Relaxed structures: Imm2 Cu2SnTe3(010) on P63/mmc Ti3SiC2(0001)

5 cells of Cu2SnTe3(010) on 16 of Ti3SiC2(0001), with [001] along [11-20]; the film is strained by +1.6% and −2.3% in the plane and +0.1% along its normal. The learned potential PET-MAD placed the film on the substrate, for up to three pairs of terminations. DFT then relaxed up to 6 Å on each side of the interface, with the rest of the substrate held and the rest of the film rigid, and the same atoms of each slab alone.

The interface (64 C, 20 Cu, 32 Si, 10 Sn, 30 Te and 96 Ti atoms), relaxed in r2SCAN+rVV10:
252
Lattice="6.1323 0 0 0 21.2429 0 0 0 43.2" pbc="T T F"
Si 0.004 0.008 7.032
Si 3.071 0.008 7.032
Si 1.538 2.663 7.032
Si 4.604 2.663 7.032
Si 0.004 5.319 7.032
Si 3.071 5.319 7.032
Si 1.538 7.974 7.032
Si 4.604 7.974 7.032
Si 0.004 10.629 7.032
Si 3.071 10.629 7.032
Si 1.538 13.285 7.032
Si 4.604 13.285 7.032
Si 0.004 15.94 7.032
Si 3.071 15.94 7.032
Si 1.538 18.596 7.032
Si 4.604 18.596 7.032
Ti 0 1.771 9.172
Ti 3.066 1.771 9.172
Ti 1.533 4.427 9.172
Ti 4.6 4.427 9.172
Ti 0 7.082 9.172
Ti 3.066 7.082 9.172
Ti 1.533 9.737 9.172
Ti 4.6 9.737 9.172
Ti 0 12.393 9.172
Ti 3.066 12.393 9.172
Ti 1.533 15.048 9.172
Ti 4.6 15.048 9.172
Ti 0 17.703 9.172
Ti 3.066 17.703 9.172
Ti 1.533 20.359 9.172
Ti 4.6 20.359 9.172
C 1.533 0.885 10.29
C 4.599 0.885 10.29
C 0 3.54 10.29
C 3.066 3.54 10.29
C 1.533 6.195 10.29
C 4.599 6.195 10.29
C 0 8.851 10.29
C 3.066 8.851 10.29
C 1.533 11.506 10.29
C 4.599 11.506 10.29
C 0 14.161 10.29
C 3.066 14.161 10.29
C 1.533 16.817 10.29
C 4.599 16.817 10.29
C 0 19.472 10.29
C 3.066 19.472 10.29
Ti 0 0.001 11.565
Ti 3.066 0.001 11.565
Ti 1.533 2.656 11.565
Ti 4.599 2.656 11.565
Ti 0 5.311 11.565
Ti 3.066 5.311 11.565
Ti 1.533 7.967 11.565
Ti 4.599 7.967 11.565
Ti 0 10.622 11.565
Ti 3.066 10.622 11.565
Ti 1.533 13.277 11.565
Ti 4.599 13.277 11.565
Ti 0 15.933 11.565
Ti 3.066 15.933 11.565
Ti 1.533 18.588 11.565
Ti 4.599 18.588 11.565
C 0 1.77 12.852
C 3.066 1.77 12.852
C 1.533 4.426 12.852
C 4.599 4.426 12.852
C 0 7.081 12.852
C 3.066 7.081 12.852
C 1.533 9.736 12.852
C 4.599 9.736 12.852
C 0 12.392 12.852
C 3.066 12.392 12.852
C 1.533 15.047 12.852
C 4.599 15.047 12.852
C 0 17.702 12.852
C 3.066 17.702 12.852
C 1.533 20.358 12.852
C 4.599 20.358 12.852
Ti 1.533 0.885 13.961
Ti 4.599 0.885 13.961
Ti 0 3.541 13.961
Ti 3.066 3.541 13.961
Ti 1.533 6.196 13.961
Ti 4.599 6.196 13.961
Ti 0 8.851 13.961
Ti 3.066 8.851 13.961
Ti 1.533 11.507 13.961
Ti 4.599 11.507 13.961
Ti 0 14.162 13.961
Ti 3.066 14.162 13.961
Ti 1.533 16.817 13.961
Ti 4.599 16.817 13.961
Ti 0 19.473 13.961
Ti 3.066 19.473 13.961
Si 0 0 15.985
Si 3.066 0 15.985
Si 1.533 2.655 15.985
Si 4.599 2.655 15.985
Si 0 5.311 15.985
Si 3.066 5.311 15.985
Si 1.533 7.966 15.985
Si 4.599 7.966 15.985
Si 0 10.621 15.985
Si 3.066 10.621 15.985
Si 1.533 13.277 15.985
Si 4.599 13.277 15.985
Si 0 15.932 15.985
Si 3.066 15.932 15.985
Si 1.533 18.587 15.985
Si 4.599 18.587 15.985
Ti 1.533 0.885 18.009
Ti 4.599 0.885 18.009
Ti 0 3.541 18.009
Ti 3.066 3.541 18.009
Ti 1.533 6.196 18.009
Ti 4.599 6.196 18.009
Ti 0 8.851 18.009
Ti 3.066 8.851 18.009
Ti 1.533 11.507 18.009
Ti 4.599 11.507 18.009
Ti 0 14.162 18.009
Ti 3.066 14.162 18.009
Ti 1.533 16.817 18.009
Ti 4.599 16.817 18.009
Ti 0 19.473 18.009
Ti 3.066 19.473 18.009
C 0.002 1.768 19.11
C 3.063 1.77 19.113
C 1.531 4.425 19.111
C 4.598 4.427 19.11
C 0 7.08 19.115
C 3.065 7.081 19.11
C 1.532 9.731 19.105
C 4.596 9.733 19.107
C 3.063 12.392 19.105
C 6.131 12.393 19.104
C 1.534 15.047 19.116
C 4.599 15.053 19.11
C 0.004 17.701 19.113
C 3.07 17.703 19.113
C 1.537 20.358 19.11
C 4.6 20.358 19.113
Ti 3.063 0.001 20.385
Ti 1.529 2.654 20.387
Ti 4.597 2.66 20.366
Ti 0 5.308 20.374
Ti 3.062 5.312 20.386
Ti 1.535 7.959 20.388
Ti 4.594 7.965 20.378
Ti 3.055 10.613 20.37
Ti 6.131 10.618 20.357
Ti 1.526 13.282 20.371
Ti 4.599 13.289 20.369
Ti 3.07 15.929 20.383
Ti 6.131 15.932 20.387
Ti 1.536 18.592 20.388
Ti 4.617 18.586 20.38
Ti 0.011 21.239 20.381
C 4.59 11.535 21.634
C 0.029 19.455 21.643
C 1.53 0.881 21.742
C 4.608 0.893 21.672
C 6.128 3.512 21.665
C 3.051 3.557 21.675
C 1.539 6.189 21.695
C 4.594 6.208 21.695
C 6.132 8.846 21.678
C 3.055 8.856 21.711
C 1.525 11.472 21.664
C 3.055 14.16 21.698
C 6.13 14.155 21.682
C 1.542 16.819 21.706
C 4.616 16.823 21.711
C 3.065 19.495 21.711
Ti 3.101 1.801 22.731
Ti 4.606 4.396 22.741
Ti 1.492 4.451 22.745
Ti 4.621 9.769 22.701
Ti 3.052 12.389 22.687
Ti 6.122 12.362 22.71
Ti 3.098 17.702 22.726
Ti 4.643 20.337 22.706
Ti 6.083 1.794 22.762
Ti 6.122 7.047 22.753
Ti 3.089 7.087 22.769
Ti 1.487 9.754 22.753
Ti 4.612 15.018 22.769
Ti 1.508 15.074 22.767
Ti 0.014 17.712 22.797
Ti 1.52 20.357 22.78
Cu 5.913 19.551 24.841
Te 3.496 0.242 24.92
Cu 4.773 2.763 24.873
Te 3.033 5.118 24.915
Cu 5.952 5.117 24.87
Te 4.743 8.258 24.882
Cu 6.039 10.665 24.855
Te 4.556 12.879 24.864
Cu 5.987 15.632 24.885
Te 2.977 16.171 24.916
Sn 1.74 8.318 26.92
Sn 1.701 12.696 26.945
Sn 1.075 20.942 26.883
Te 5.543 2.058 27.308
Sn 1.708 3.793 27.343
Te 5.228 18.825 27.344
Te 6.066 6.025 27.416
Sn 1.512 17.232 27.38
Te 6.011 10.501 27.528
Te 5.979 14.929 27.471
Te 2.721 21.128 29.405
Cu 4.452 6.248 29.456
Te 2.984 8.325 29.53
Te 2.976 12.625 29.548
Cu 4.392 14.723 29.527
Cu 4.298 1.892 29.584
Cu 4.339 10.477 29.551
Te 3.041 16.851 29.736
Cu 4.216 19.104 29.707
Te 3.097 4.122 29.758
Te 6.085 1.983 31.427
Te 6.085 6.231 31.427
Te 6.085 10.48 31.427
Te 6.085 14.729 31.427
Te 6.085 18.977 31.427
Cu 1.347 4.108 31.547
Cu 1.347 8.357 31.547
Cu 1.347 12.606 31.547
Cu 1.347 16.854 31.547
Cu 1.347 21.103 31.547
Te 2.719 4.107 33.726
Te 2.719 8.355 33.726
Te 2.719 12.604 33.726
Te 2.719 16.852 33.726
Te 2.719 21.101 33.726
Sn 4.599 1.984 33.789
Sn 4.599 6.232 33.789
Sn 4.599 10.481 33.789
Sn 4.599 14.73 33.789
Sn 4.599 18.978 33.789
Cu 0.888 4.112 35.447
Cu 0.888 8.361 35.447
Cu 0.888 12.609 35.447
Cu 0.888 16.858 35.447
Cu 0.888 21.107 35.447
Te 5.912 1.986 36.197
Te 5.912 6.234 36.197
Te 5.912 10.483 36.197
Te 5.912 14.732 36.197
Te 5.912 18.98 36.197

The strained slab of Imm2 Cu2SnTe3(010) alone (20 Cu, 10 Sn and 30 Te atoms), relaxed in r2SCAN+rVV10:
60
Lattice="6.1323 0 0 0 21.2429 0 0 0 25.6" pbc="T T F"
Te 2.846 4.099 7.145
Te 2.847 8.347 7.145
Te 2.846 12.596 7.145
Te 2.846 16.844 7.145
Te 2.847 21.093 7.145
Cu 3.935 1.974 7.904
Cu 3.936 6.223 7.904
Cu 3.935 10.471 7.904
Cu 3.935 14.72 7.904
Cu 3.936 18.968 7.904
Sn 1.512 4.1 9.542
Sn 1.512 8.348 9.542
Sn 1.512 12.597 9.542
Sn 1.512 16.846 9.542
Sn 1.512 21.094 9.542
Te 5.756 1.976 9.619
Te 5.756 6.224 9.62
Te 5.756 10.473 9.619
Te 5.756 14.721 9.619
Te 5.756 18.97 9.619
Cu 4.389 1.976 11.793
Cu 4.388 6.224 11.793
Cu 4.389 10.473 11.793
Cu 4.389 14.721 11.793
Cu 4.388 18.97 11.793
Te 2.997 4.1 11.899
Te 2.997 8.349 11.899
Te 2.997 12.597 11.898
Te 2.997 16.846 11.899
Te 2.997 21.094 11.898
Te 6.067 1.975 13.716
Te 6.067 6.223 13.716
Te 6.067 10.472 13.716
Te 6.067 14.72 13.716
Te 6.067 18.969 13.716
Cu 1.329 4.1 13.836
Cu 1.329 8.349 13.836
Cu 1.329 12.597 13.836
Cu 1.329 16.846 13.836
Cu 1.329 21.095 13.836
Te 2.701 4.098 16.014
Te 2.701 8.347 16.014
Te 2.701 12.596 16.014
Te 2.701 16.844 16.014
Te 2.701 21.093 16.014
Sn 4.581 1.976 16.077
Sn 4.581 6.224 16.077
Sn 4.581 10.473 16.077
Sn 4.581 14.721 16.077
Sn 4.581 18.97 16.077
Cu 0.87 4.104 17.735
Cu 0.87 8.353 17.735
Cu 0.87 12.601 17.735
Cu 0.87 16.85 17.735
Cu 0.87 21.098 17.735
Te 5.894 1.978 18.485
Te 5.894 6.226 18.485
Te 5.894 10.475 18.485
Te 5.894 14.723 18.485
Te 5.894 18.972 18.485

The interface (64 C, 20 Cu, 32 Si, 10 Sn, 30 Te and 96 Ti atoms), relaxed in r2SCAN+rVV10:
252
Lattice="6.1323 0 0 0 21.2429 0 0 0 43.2" pbc="T T F"
Ti 1.531 0.885 7.15
Ti 4.597 0.885 7.15
Ti 3.064 3.54 7.15
Ti 6.13 3.54 7.15
Ti 1.531 6.196 7.15
Ti 4.597 6.196 7.15
Ti 3.064 8.851 7.15
Ti 6.13 8.851 7.15
Ti 1.531 11.506 7.15
Ti 4.597 11.506 7.15
Ti 3.064 14.162 7.15
Ti 6.13 14.162 7.15
Ti 1.531 16.817 7.15
Ti 4.597 16.817 7.15
Ti 3.064 19.472 7.15
Ti 6.13 19.472 7.15
C 3.065 1.769 8.195
C 6.131 1.769 8.195
C 1.532 4.424 8.195
C 4.598 4.424 8.195
C 3.065 7.08 8.195
C 6.131 7.08 8.195
C 1.532 9.735 8.195
C 4.598 9.735 8.195
C 3.065 12.39 8.195
C 6.131 12.39 8.195
C 1.532 15.046 8.195
C 4.598 15.046 8.195
C 3.065 17.701 8.195
C 6.131 17.701 8.195
C 1.532 20.356 8.195
C 4.598 20.356 8.195
Ti 3.064 0 9.509
Ti 6.13 0 9.509
Ti 1.531 2.656 9.509
Ti 4.597 2.656 9.509
Ti 3.064 5.311 9.509
Ti 6.13 5.311 9.509
Ti 1.531 7.966 9.509
Ti 4.597 7.966 9.509
Ti 3.064 10.622 9.509
Ti 6.13 10.622 9.509
Ti 1.531 13.277 9.509
Ti 4.597 13.277 9.509
Ti 3.064 15.933 9.509
Ti 6.13 15.933 9.509
Ti 1.531 18.588 9.509
Ti 4.597 18.588 9.509
C 1.533 0.884 10.785
C 4.599 0.884 10.785
C 0 3.539 10.785
C 3.066 3.539 10.785
C 1.533 6.194 10.785
C 4.599 6.194 10.785
C 0 8.85 10.785
C 3.066 8.85 10.785
C 1.533 11.505 10.785
C 4.599 11.505 10.785
C 0 14.161 10.785
C 3.066 14.161 10.785
C 1.533 16.816 10.785
C 4.599 16.816 10.785
C 0 19.471 10.785
C 3.066 19.471 10.785
Ti 0 1.77 11.884
Ti 3.066 1.77 11.884
Ti 1.533 4.426 11.884
Ti 4.599 4.426 11.884
Ti 0 7.081 11.884
Ti 3.066 7.081 11.884
Ti 1.533 9.736 11.884
Ti 4.599 9.736 11.884
Ti 0 12.392 11.884
Ti 3.066 12.392 11.884
Ti 1.533 15.047 11.884
Ti 4.599 15.047 11.884
Ti 0 17.702 11.884
Ti 3.066 17.702 11.884
Ti 1.533 20.358 11.884
Ti 4.599 20.358 11.884
Si 0 0 13.908
Si 3.066 0 13.908
Si 1.533 2.655 13.908
Si 4.599 2.655 13.908
Si 0 5.311 13.908
Si 3.066 5.311 13.908
Si 1.533 7.966 13.908
Si 4.599 7.966 13.908
Si 0 10.621 13.908
Si 3.066 10.621 13.908
Si 1.533 13.277 13.908
Si 4.599 13.277 13.908
Si 0 15.932 13.908
Si 3.066 15.932 13.908
Si 1.533 18.587 13.908
Si 4.599 18.587 13.908
Ti 0 1.77 15.932
Ti 3.066 1.77 15.932
Ti 1.533 4.426 15.932
Ti 4.599 4.426 15.932
Ti 0 7.081 15.932
Ti 3.066 7.081 15.932
Ti 1.533 9.736 15.932
Ti 4.599 9.736 15.932
Ti 0 12.392 15.932
Ti 3.066 12.392 15.932
Ti 1.533 15.047 15.932
Ti 4.599 15.047 15.932
Ti 0 17.702 15.932
Ti 3.066 17.702 15.932
Ti 1.533 20.358 15.932
Ti 4.599 20.358 15.932
C 1.533 0.885 17.041
C 4.599 0.885 17.041
C 0 3.541 17.041
C 3.066 3.541 17.041
C 1.533 6.196 17.041
C 4.599 6.196 17.041
C 0 8.851 17.041
C 3.066 8.851 17.041
C 1.533 11.507 17.041
C 4.599 11.507 17.041
C 0 14.162 17.041
C 3.066 14.162 17.041
C 1.533 16.817 17.041
C 4.599 16.817 17.041
C 0 19.473 17.041
C 3.066 19.473 17.041
Ti 3.072 0.004 18.294
Ti 1.539 2.66 18.302
Ti 4.6 2.657 18.318
Ti 3.065 5.303 18.297
Ti 6.13 5.303 18.306
Ti 1.532 7.967 18.303
Ti 4.61 7.962 18.315
Ti 0 10.616 18.311
Ti 3.074 10.617 18.3
Ti 1.538 13.289 18.318
Ti 4.599 13.281 18.342
Ti 0.003 15.932 18.335
Ti 3.062 15.926 18.326
Ti 1.53 18.588 18.319
Ti 4.606 18.595 18.311
Ti 6.13 21.236 18.317
C 0.005 1.771 19.607
C 3.089 1.778 19.573
C 1.513 4.422 19.567
C 4.596 4.401 19.619
C 0.003 7.083 19.616
C 3.083 7.066 19.561
C 1.524 9.719 19.579
C 4.614 9.713 19.619
C 3.084 12.397 19.604
C 6.126 12.411 19.605
C 4.607 15.037 19.643
C 1.529 15.05 19.639
C 0.017 17.715 19.631
C 3.067 17.704 19.568
C 1.513 20.36 19.581
C 4.613 20.37 19.618
Ti 1.558 0.904 20.625
Ti 1.548 6.199 20.64
Ti 1.538 11.51 20.622
Ti 4.586 0.894 20.693
Ti 0.028 3.528 20.708
Ti 3.027 3.572 20.697
Ti 4.597 6.159 20.668
Ti 0.029 8.844 20.746
Ti 3.072 8.836 20.657
Ti 4.607 11.461 20.701
Ti 0.048 14.171 20.743
Ti 4.57 16.842 20.66
Ti 1.556 16.864 20.733
Ti 3.049 19.506 20.65
Ti 3.064 14.159 20.788
Ti 0.012 19.476 20.776
Si 3.128 5.336 22.682
Si 2.612 10.346 22.747
Si 0.158 10.867 22.697
Si 3.883 18.294 22.74
Si 3.692 2.327 22.821
Si 1.298 2.429 22.836
Si 0.79 4.982 22.842
Si 4.07 7.533 22.778
Si 1.733 7.808 22.768
Si 1.503 12.948 22.837
Si 3.625 15.787 22.835
Si 1.61 18.766 22.837
Si 3.288 21.176 22.761
Si 3.805 12.456 22.933
Cu 6.029 17.214 22.903
Si 0.908 21.093 22.893
Si 1.324 15.361 23.002
Cu 1.145 9.413 24.372
Cu 0.306 1.234 24.692
Cu 0.61 13.95 24.759
Te 4.799 20.363 24.932
Te 4.791 3.256 25.042
Cu 0.091 5.394 24.976
Te 5.314 7.785 24.996
Te 5.187 11.896 25.061
Te 5.031 15.918 25.053
Sn 3.192 7.657 27.029
Te 1.05 18.292 27.043
Te 1.407 9.93 27.068
Te 1.217 1.172 27.171
Te 1.251 5.456 27.24
Sn 3.249 12.132 27.198
Sn 3.086 16.304 27.207
Sn 3.07 20.269 27.176
Sn 3.064 3.294 27.263
Te 1.271 14.142 27.315
Cu 6.118 9.759 29.291
Cu 6.032 1.243 29.392
Cu 6.006 5.543 29.42
Cu 6.092 18.288 29.35
Te 4.668 3.381 29.528
Te 4.638 7.684 29.452
Cu 5.971 14.044 29.469
Te 4.644 16.197 29.533
Te 4.624 20.372 29.503
Te 4.692 11.865 29.557
Te 1.592 1.282 31.31
Te 1.592 5.531 31.31
Te 1.592 9.78 31.31
Te 1.592 14.028 31.31
Te 1.592 18.277 31.31
Cu 2.986 3.405 31.43
Cu 2.986 7.654 31.43
Cu 2.986 11.903 31.43
Cu 2.986 16.151 31.43
Cu 2.986 20.4 31.43
Te 4.358 3.407 33.609
Te 4.358 7.656 33.609
Te 4.358 11.904 33.609
Te 4.358 16.153 33.609
Te 4.358 20.402 33.609
Sn 0.106 1.282 33.672
Sn 0.106 5.53 33.672
Sn 0.106 9.779 33.672
Sn 0.106 14.027 33.672
Sn 0.106 18.276 33.672
Cu 2.527 3.402 35.33
Cu 2.527 7.65 35.33
Cu 2.527 11.899 35.33
Cu 2.527 16.147 35.33
Cu 2.527 20.396 35.33
Te 1.419 1.28 36.079
Te 1.419 5.528 36.079
Te 1.419 9.777 36.079
Te 1.419 14.025 36.079
Te 1.419 18.274 36.079
